Relaxed structures: amorphous Al40Si40Ca20 oxide

A learned potential made each cell by melting and quenching, and DFT then relaxed it at 0 K.

A cell of the glass, with its volume free (Al16Ca8O64Si16), relaxed in r2SCAN+rVV10:
104
Lattice="11.1598 0 0 0 11.1598 0 0 0 11.1598" pbc="T T T"
O 3.771 6.236 0.118
O 5.651 3.028 0.317
O 3.824 10.595 0.269
O 5.556 8.666 0.436
O 7.888 6.229 0.487
Si 8.99 9.8 0.761
Al 3.126 0.973 0.9
O 1.244 6.594 0.899
O 8.383 3.709 1.247
Si 2.851 6.785 1.285
Si 4.387 9.405 1.302
O 1.546 0.506 1.469
O 3.086 8.381 1.502
O 9.909 8.737 1.608
Ca 0.782 9.469 1.633
Al 6.555 3.626 1.656
O 8.024 10.694 1.697
O 0.064 2.603 1.984
Ca 9.533 6.664 2
O 3.64 1.976 2.212
O 6.236 5.21 2.296
Al 9.615 3.236 2.445
Si 0.479 1.126 2.539
O 10.447 0.078 2.707
Ca 2.059 3.727 2.713
O 4.651 10.041 2.717
O 3.07 6.028 2.761
Al 8.725 0.303 3.082
O 5.986 2.781 3.096
O 10.304 4.744 3.103
O 8.777 2.062 3.402
Si 4.55 2.192 3.548
Si 6.616 5.954 3.649
O 7.97 6.817 3.628
O 5.335 6.957 3.935
O 1.244 1.256 3.97
O 0.759 9.378 4.047
Si 3.781 6.646 4.181
O 3.508 3.097 4.438
O 0.227 6.714 4.422
Al 4.514 10.486 4.408
O 5.044 0.982 4.466
Si 11 5.123 4.535
O 7.814 10.944 4.487
O 2.959 7.92 4.668
O 1.102 4.126 4.753
Al 1.323 10.85 4.835
O 6.739 4.856 4.916
Ca 7.179 2.065 5.04
Al 1.24 8.03 5.022
O 2.985 10.506 5.221
O 3.626 5.649 5.421
Ca 9.028 7.549 5.405
O 5.592 9.654 5.523
Al 2.248 3.114 5.702
O 9.89 5.058 5.662
Si 7.083 10.304 5.814
O 0.453 10.851 6.347
O 8.027 9.167 6.445
Si 6.856 4.884 6.549
O 6.856 0.486 6.729
O 1.725 1.883 6.823
O 1.218 8.078 6.849
Ca 3.555 9.043 6.92
O 7.539 3.448 7.013
Si 3.822 5.264 6.992
O 7.882 6.023 7.043
O 2.781 4.043 7.107
O 5.389 4.922 7.154
Al 9.537 5.368 7.314
Si 1.233 0.484 7.484
O 10.113 6.997 7.62
O 9.877 3.876 8.149
O 3.467 6.343 8.146
Si 0.189 7.936 8.121
O 2.535 10.857 8.136
Al 6.773 0.741 8.484
Si 8.422 3.165 8.463
Ca 8.304 8.695 8.593
O 10.633 9.308 8.604
O 0.401 0.878 8.845
O 8.294 1.61 8.756
Ca 1.875 2.913 8.957
O 5.486 1.74 9.094
O 6.588 10.272 9.063
O 3.954 9.005 9.188
O 6.451 7.538 9.448
O 4.139 4 9.496
O 0.723 7.189 9.487
O 7.849 4.139 9.62
Al 3.407 5.537 9.725
Al 5.581 9.025 9.679
Al 2.872 10.204 9.762
Al 11.1 10.584 9.766
O 1.706 4.913 10.076
Si 4.777 2.679 10.175
O 1.372 9.914 10.522
O 3.311 1.904 10.599
Si 0.623 6.002 10.594
O 8.157 8.839 10.916
Al 8.622 4.814 10.989
O 10.332 5.409 10.973
O 9.946 10.74 11.01
Al 6.991 7.552 11.101

A cell of the glass, with its volume free (Al16Ca8O64Si16), relaxed in r2SCAN+rVV10:
104
Lattice="11.081 0 0 0 11.081 0 0 0 11.081" pbc="T T T"
Si 9.931 4.081 0.103
O 1.695 5.744 0.061
Al 2.118 7.437 0.162
Si 7.342 8.642 0.156
Si 4.869 6.786 0.313
Al 7.551 5.765 0.409
O 5.835 8.098 0.372
O 2.753 10.863 0.693
O 11.02 10.941 0.741
Si 4.096 0.589 0.987
Al 10.788 1.523 1.138
O 10.25 4.625 1.643
O 7.695 9.323 1.574
O 4.143 6.382 1.712
O 2.041 8.03 1.794
O 5.217 10.822 1.757
O 9.21 1.529 1.872
O 6.692 2.283 2.04
O 10.567 7.176 1.975
O 3.849 1.892 2.148
O 8.026 5.938 2.121
Ca 9.583 10.223 2.308
Si 9.625 5.918 2.414
O 0.891 1.912 2.456
Al 6.513 10.134 2.647
Al 2.43 2.671 2.827
Si 0.818 7.827 2.768
Si 7.998 1.749 2.91
O 5.266 4.344 2.873
O 2.601 4.392 2.853
Si 3.966 5.32 2.933
Al 5.28 2.595 3.007
O 7.574 0.245 3.392
O 0.176 9.138 3.404
O 6.15 8.996 3.891
O 9.767 5.803 4.027
O 1.361 6.913 4.025
Al 0.66 1.174 4.095
O 8.223 2.78 4.128
O 10.232 0.291 4.169
Ca 7.209 4.876 4.293
O 3.981 6.052 4.365
O 2.359 2.119 4.525
O 5.166 2.358 4.692
Ca 0.645 4.837 4.682
O 1.546 10.795 4.825
Al 2.85 7.207 4.939
O 3.648 8.755 4.883
Al 10.962 9.96 4.968
Si 5.271 9.226 5.186
O 0.129 2.5 5.3
Al 9.525 6.943 5.438
O 9.729 8.715 5.47
O 4.783 10.75 5.526
Al 3.062 10.35 5.586
O 7.865 6.521 5.668
Ca 9.083 1.422 5.902
Si 1.629 2.49 5.982
Si 5.4 2.673 6.221
O 5.909 4.28 6.343
O 10.906 6.276 6.332
O 2.039 4.004 6.393
O 5.803 8.35 6.46
O 2.318 7.222 6.61
O 10.747 10.672 6.731
O 6.662 1.823 6.807
Al 7.218 7.388 7.034
O 1.79 1.422 7.139
Al 9.554 9.332 7.211
O 4.167 2.554 7.299
Si 0.851 7.11 7.293
O 2.694 10.026 7.266
O 8.209 10.524 7.622
O 8.947 2.683 7.74
Al 1.167 10.893 7.693
O 0.113 8.472 7.782
Al 3.039 3.894 7.86
Si 5.786 4.89 7.906
O 8.651 7.951 7.864
Si 7.476 2.379 8.148
O 4.229 5.079 8.25
O 6.438 6.317 8.151
Ca 4.163 8.311 8.204
O 5.537 10.242 8.618
O 6.542 3.651 8.742
O 1.116 6.308 8.672
Ca 3.76 0.663 8.767
Si 7.089 10.64 8.819
O 1.924 3.835 9.196
O 7.185 1.201 9.286
O 1.472 0.028 9.365
Ca 10.202 7.517 9.685
Si 1.15 5.104 9.786
O 10.576 5.075 10.05
O 7.641 9.742 10.096
O 3.709 7.345 10.394
O 1.029 8.605 10.53
O 4.603 1.411 10.774
Ca 6.348 2.803 10.925
O 8.237 7.301 10.901
Al 1.298 10.326 10.9
O 10.676 2.7 10.988
O 8.315 4.246 11.013
O 5.87 5.53 11.063

A cell of the glass, with its volume free (Al16Ca8O64Si16), relaxed in r2SCAN+rVV10:
104
Lattice="11.2497 0 0 0 11.2497 0 0 0 11.2497" pbc="T T T"
Si 10.751 5.043 0.313
Ca 5.836 8.21 0.418
Ca 2.016 9.934 0.756
O 9.506 11.11 0.824
O 7.533 6.769 0.924
Si 9.075 7.254 0.985
O 4.518 11.223 0.957
O 0.152 3.875 1.225
O 8.789 2.812 1.434
O 9.873 5.9 1.39
O 1.476 7.72 1.383
O 6.525 4.087 1.483
O 3.533 4.796 1.512
O 6.589 1.358 1.559
Ca 2.189 3.006 1.585
O 6.73 9.903 1.91
Si 5.815 0.004 1.952
Si 7.304 2.736 2.017
Si 10.23 0.017 2.235
Al 6.938 5.662 2.172
O 5.38 6.486 2.244
Al 10.276 2.973 2.262
O 0.24 10.207 2.339
O 10.986 1.427 2.461
O 9.043 8.064 2.504
Si 4.033 5.689 2.771
Al 1.378 7.278 3.071
Al 7.985 9.467 3.09
O 2.603 10.769 3.119
O 3.465 2.06 3.286
O 9.081 10.852 3.335
O 2.919 6.597 3.439
O 5.189 0.072 3.458
O 7.393 2.765 3.645
O 8.061 5.556 3.566
O 11.178 6.302 3.685
Si 1.165 10.154 3.718
Si 3.678 0.546 3.824
O 1.664 3.945 3.806
O 10.06 3.744 3.867
Al 9.459 6.814 3.876
O 4.549 4.692 4.004
O 1.282 8.644 4.135
Al 3.259 3.516 4.294
Al 8.381 3.974 4.415
Al 0.25 4.692 4.441
O 7.325 9.278 4.684
O 0.557 11.115 4.81
Ca 8.238 0.042 5.44
O 3.457 0.536 5.428
O 8.987 7.32 5.423
O 3.57 3.137 5.957
O 7.825 3.868 6.071
O 11.195 4.831 6.104
Ca 5.552 4.936 6.097
Al 7.648 8.188 6.071
Al 0.556 0.123 6.494
Si 2.994 1.704 6.482
O 1.388 1.689 6.713
O 6.399 7.18 6.906
O 10.094 11.072 6.907
O 7.358 1.301 7.01
Si 7.515 2.862 7.337
O 8.054 9.5 7.268
Si 0.238 5.041 7.649
O 4.317 5.938 7.717
O 1.428 10.573 7.749
O 6.047 3.391 7.844
O 1.851 5.202 7.845
O 3.693 1.454 7.909
Si 9.416 10.029 7.979
Si 5.345 7.202 8.201
O 4.416 8.528 8.192
O 10.653 6.223 8.32
O 11.191 3.617 8.445
O 10.482 8.918 8.492
O 8.57 3.071 8.55
Al 4.762 2.568 8.69
Si 3.172 5.29 8.719
Ca 6.741 11.111 8.839
Al 0.804 9.647 9.018
Ca 1.551 1.359 9.193
O 3.797 3.877 9.26
O 8.947 10.87 9.297
Si 9.934 3.225 9.394
Al 10.838 7.333 9.638
O 5.85 6.773 9.676
Al 4.186 9.302 9.729
O 1.212 8.174 9.812
O 5.283 1.484 9.998
O 3.264 10.81 9.958
O 10.455 1.854 10.062
O 3.072 6.043 10.125
O 5.783 9.807 10.189
O 0.46 10.789 10.317
Al 10.088 0.205 10.509
O 9.714 4.395 10.494
Si 4.062 0.723 10.806
O 0.499 6.032 10.789
O 9.659 7.875 10.898
Ca 4.992 5.017 11.025
Al 2.096 7.192 11.047
O 2.855 1.746 11.126
O 3.538 8.394 11.12

A cell of the glass, with its volume free (Al16Ca8O64Si16), relaxed in r2SCAN+rVV10:
104
Lattice="11.1132 0 0 0 11.1132 0 0 0 11.1132" pbc="T T T"
O 3.407 7.288 0.017
O 6.824 9.25 0.23
Al 3.08 10.529 0.226
Al 8.159 7.996 0.406
O 0.451 5.493 0.462
Si 7.084 5.361 0.67
Si 9.084 0.605 0.852
O 4.469 0.085 1.056
O 3.883 2.644 1.179
O 5.778 6.18 1.289
O 2.375 9.41 1.382
Al 2.967 7.744 1.641
Ca 0.128 9.536 1.622
O 9.288 1.992 1.699
Al 11.021 2.454 1.743
O 8.91 10.464 1.816
O 7.945 4.857 1.968
Si 0.644 5.614 2.039
Si 4.374 1.381 2.116
O 0.707 0.892 2.199
O 8.233 7.731 2.154
Ca 5.72 9.84 2.344
O 1.909 6.557 2.384
O 0.688 3.896 2.576
O 5.825 1.46 2.744
O 4.475 7.865 2.664
O 10.496 6.258 2.755
Si 5.254 6.437 2.788
Al 8.656 9.225 2.992
Al 8.814 6.016 3.056
O 3.185 0.982 3.165
O 4.313 5.242 3.263
Ca 7.375 2.971 3.469
Si 1.625 0.685 3.562
O 10.223 9.074 3.661
O 6.527 6.341 3.829
O 7.309 9.784 3.936
O 1.582 10.28 4.159
Al 1.295 3.442 4.273
O 9.047 4.589 4.354
O 0.943 1.766 4.55
O 2.945 3.516 4.554
Si 4.118 4.562 4.747
O 8.724 7.091 4.65
O 5.471 3.688 5.018
Al 10.156 8.179 5.142
O 0.496 4.62 5.247
Si 7.236 6.691 5.246
O 7.519 2.069 5.604
Si 1.862 9.426 5.561
Al 7.406 9.39 5.585
Si 10.027 4.533 5.656
O 0.702 8.218 5.725
O 3.291 8.785 5.752
O 3.775 5.657 5.878
O 6.479 7.963 5.881
O 9.034 9.003 6.246
Al 6.058 2.744 6.334
O 7.24 5.531 6.326
O 9.79 3.258 6.602
Ca 1.673 6.23 6.639
O 10.067 5.862 6.69
Al 8.803 1.873 6.77
O 1.617 10.545 6.753
O 7.148 10.459 6.896
O 9.782 0.404 7.001
Ca 4.549 7.431 7.018
O 5.26 1.257 7.061
Al 8.971 10.026 7.679
Al 0.252 11.082 7.652
Si 6.48 0.491 7.789
O 6.262 3.695 7.822
Si 6.908 5.19 7.91
O 7.716 1.478 8.183
Ca 3.272 0.466 8.251
Si 9.878 5.682 8.333
O 2.861 7.029 8.446
O 5.872 6.231 8.519
O 10.583 9.688 8.517
O 8.402 5.062 8.587
O 0.949 1.125 8.706
O 10.022 7.21 8.834
O 0.002 4.806 8.895
O 8.131 9.703 9.158
O 5.948 11.011 9.245
O 4.249 2.062 9.65
Si 10.591 8.468 9.673
O 3.224 9.819 9.746
Al 2.625 8.115 9.782
Ca 6.453 2.433 9.898
Ca 4.404 5.583 10.122
O 0.962 8.396 10.224
Si 7.144 10.363 10.212
Al 0.56 1.249 10.366
O 2.484 3.837 10.359
Al 0.769 4.324 10.382
Si 3.236 2.458 10.806
O 6.342 4.264 10.896
O 7.885 6.43 10.899
O 7.742 0.619 10.978
O 2.252 1.052 10.977
O 9.716 8.636 11.029
O 10.408 0.279 11.053
O 0.171 2.796 11.11

A cell of the glass, with its volume free (Al16Ca8O64Si16), relaxed in r2SCAN+rVV10:
104
Lattice="10.9802 0 0 0 10.9802 0 0 0 10.9802" pbc="T T T"
O 8.246 5.851 0.145
Ca 0.024 2.958 0.531
O 4.451 3.19 0.629
O 2.047 4.947 0.681
O 8.817 10.45 0.843
Al 3.876 7.166 1.32
O 4.708 8.691 1.413
Al 2.999 3.689 1.563
O 10.219 4.714 1.628
Si 8.749 5.357 1.645
O 10.61 8.822 1.632
O 5.072 5.944 1.825
O 10.976 0.508 1.933
O 1.826 2.446 1.867
O 7.675 4.138 2.026
Si 9.93 10.268 2.041
O 2.973 10.783 1.986
Al 1.646 0.845 2.447
Ca 0.244 6.583 2.378
O 2.52 7.195 2.47
Al 4.393 9.95 2.545
O 8.728 6.636 2.621
Ca 7.393 8.503 2.673
O 5.992 10.514 2.942
O 6.437 2.093 3.087
O 3.557 4.273 3.111
Si 4.77 5.288 3.35
O 9.066 10.046 3.356
Si 7.186 3.492 3.473
Si 6.228 0.759 3.969
O 6.104 4.601 3.975
Al 3.109 7.569 4.029
O 3.797 9.232 4.082
O 1.441 0.431 4.221
O 4.405 6.503 4.395
O 8.253 3.115 4.602
O 0.334 6.061 4.722
O 1.646 8.325 4.844
Al 2.365 10.027 4.806
O 4.92 0.817 4.938
O 0.23 3.167 4.937
O 7.35 8.708 4.88
O 7.393 0.46 5.099
Al 8.765 9.91 5.156
Al 0.306 1.424 5.297
O 10.006 8.392 5.266
O 9.758 0.598 5.485
Si 0.329 7.561 5.511
Si 0.063 4.618 5.595
Al 8.388 1.85 5.86
Ca 5.531 9.366 5.97
Ca 8.159 7.104 6.261
O 9.673 4.919 6.376
O 3.016 10.314 6.356
Al 5.218 1.297 6.602
O 1.338 4.77 6.682
O 1.218 1.326 6.791
O 6.53 2.426 6.812
O 5.45 4.724 7.086
O 3.236 6.63 7.106
O 0.686 7.257 7.073
O 8.516 9.318 7.121
Si 2.607 0.62 7.231
O 3.682 1.807 7.253
O 9.113 2.399 7.381
Si 1.782 6.132 7.504
O 5.874 7.648 7.477
Al 4.817 6.189 7.636
O 5.695 10.944 7.61
Si 6.19 3.576 7.928
O 10.92 10.028 8.029
Al 9.111 4.521 8.06
Ca 1.315 3.144 8.297
O 8.801 6.263 8.305
Si 9.384 9.633 8.404
O 7.492 4.068 8.72
O 2.316 10.956 8.706
Al 9.554 2.072 9.036
O 1.726 5.641 9.049
O 8.859 0.008 9.172
O 5.242 3.08 9.193
O 10.261 3.751 9.196
Si 5.754 7.868 9.16
Si 0.77 10.851 9.159
Al 5.499 10.835 9.326
O 5.129 6.358 9.421
O 4.847 9.174 9.439
O 0.163 1.326 9.462
O 9.606 8.49 9.654
Al 8.501 6.997 9.807
O 2.561 2.817 9.937
O 7.129 8.051 9.922
O 4.276 0.81 10.165
Si 4.07 2.419 10.196
O 6.682 0.158 10.53
O 0.903 9.888 10.463
Si 1.822 6.147 10.614
Si 8.218 0.419 10.665
O 8.772 1.943 10.667
O 2.975 7.281 10.786
Ca 3.171 9.8 10.811
Ca 6.205 4.612 10.94
Al 10.882 8.549 10.909
O 0.414 6.897 10.95

A cell of the glass, with its volume free (Al16Ca8O64Si16), relaxed in r2SCAN+rVV10:
104
Lattice="10.9735 0 0 0 10.9735 0 0 0 10.9735" pbc="T T T"
O 3.142 8.268 0.017
O 1.649 3.19 0.089
O 4.968 4.46 0.119
O 5.481 9.323 0.118
O 0.812 10.32 0.136
O 7.779 10.926 0.226
O 6.241 2.172 0.3
O 0.665 7.605 0.348
Al 10.471 0.475 0.369
Si 4.832 2.883 0.54
Si 9.235 5.403 0.65
O 8.08 4.321 0.735
O 10.231 2.076 1.055
Al 0.463 3.322 1.339
O 10.639 4.943 1.35
O 8.602 6.75 1.298
Al 4.266 8.791 1.302
O 2.56 5.961 1.556
Ca 6.398 5.62 1.688
O 4.085 2.694 1.932
Al 7.966 10.539 1.888
O 9.826 10.63 1.954
O 4.668 7.347 2.235
O 3.665 10.1 2.202
O 7.523 8.924 2.262
Si 8.405 7.667 2.632
Si 3.663 6.186 2.771
Ca 0.693 6.67 2.76
O 0.86 3 3.011
O 4.65 4.958 3.148
O 9.904 8.018 3.121
O 7.443 0.587 3.179
O 1.372 9.221 3.227
Al 10.666 9.597 3.157
Ca 9.888 1.595 3.538
Al 4.329 3.256 3.548
Si 2.709 10.202 3.509
O 2.058 0.753 3.553
O 7.6 6.708 3.664
O 2.741 6.525 4.064
Si 1.594 2.16 4.225
O 5.584 2.308 4.195
Si 6.89 1.465 4.41
O 8.187 2.448 4.648
O 9.994 10.328 4.598
O 2.903 3.085 4.678
O 3.492 9.813 4.838
O 0.338 6.284 5.163
O 0.507 1.943 5.372
Al 7.499 7.129 5.366
Al 2.029 6.447 5.653
O 7.952 8.841 5.668
O 6.734 0.656 5.873
Si 9.347 9.636 5.91
Al 8.349 3.476 6.037
O 9.934 4.141 5.98
O 7.15 4.664 5.989
O 5.895 6.835 6.108
O 4.622 4.339 6.225
Si 10.213 5.691 6.192
O 8.859 6.547 6.275
Ca 4.588 8.806 6.324
Al 3.208 3.404 6.523
O 2.233 5.05 6.739
Si 5.839 5.25 6.684
O 2.334 7.835 6.69
O 10.415 8.739 6.779
O 3.273 1.681 6.947
O 9.062 10.91 6.924
O 1.392 10.69 7.14
Si 7.692 0.822 7.18
Al 1.111 8.976 7.249
O 8.258 2.334 7.382
Ca 10.669 1.668 7.656
O 10.705 5.914 7.768
Si 2.563 0.572 7.85
O 5.915 5.267 8.3
Ca 8.975 7.478 8.397
Al 2.412 5.293 8.478
O 7.176 0.306 8.609
O 2.883 3.634 8.64
O 3.572 10.514 8.636
O 4.883 8.349 8.734
O 1.71 1.402 9.027
O 1.467 8.687 9.041
O 10.386 3.505 9.069
Si 10.672 5.043 9.171
O 7.431 8.808 9.327
Al 3.291 8.895 9.351
O 3.451 6.211 9.537
O 9.726 0.659 9.718
O 1.161 5.548 9.724
Al 8.482 10.304 9.693
Si 2.465 2.599 9.847
Al 5.109 5.596 9.778
O 9.892 9.016 9.79
Si 6.026 8.305 9.927
O 9.52 5.829 10.04
Ca 5.543 0.406 10.156
O 3.899 2.044 10.388
Si 0.429 8.929 10.401
Ca 8.348 2.444 10.459
O 6.098 6.819 10.57
Al 2.188 6.679 10.929
